Relaxed structures from a DFT study of the gas-phase protolysis CuCl + CH3CH(CH3)OH → Cu(CH3CH(CH3)O) + HCl

They can include metastable forms and fragments. Learned potentials proposed many of the starting structures.

A free molecule (3 C, 1 Cu, 7 H and 1 O atoms, singlet), relaxed in ωB97X-D3(BJ):
12
pbc="F F F"
Cu 2.247 -0.572 -1.218
C -0.123 1.315 -0.131
H -1.171 1.613 0.036
H 0.536 2.113 0.246
H 0.036 1.227 -1.223
C 0.216 -0.014 0.548
H 0.007 0.102 1.633
C -0.669 -1.147 0.025
H -1.741 -0.951 0.199
H -0.518 -1.267 -1.065
H -0.4 -2.095 0.513
O 1.58 -0.324 0.436

The reactants' complex (3 C, 1 Cl, 1 Cu, 8 H and 1 O atoms, singlet), relaxed in ωB97X-D3(BJ):
14
pbc="F F F"
Cu 1.112 -0.566 1.911
Cl 2.143 -2.186 2.726
C -1.361 -0.57 -0.05
H -1.875 -0.808 -0.994
H -0.792 -1.461 0.265
H -2.118 -0.347 0.716
C -0.432 0.611 -0.252
H -1.016 1.502 -0.538
C 0.672 0.351 -1.264
H 1.343 1.22 -1.359
H 0.237 0.152 -2.256
H 1.27 -0.524 -0.963
O 0.149 0.907 1.058
H 0.668 1.719 1.001
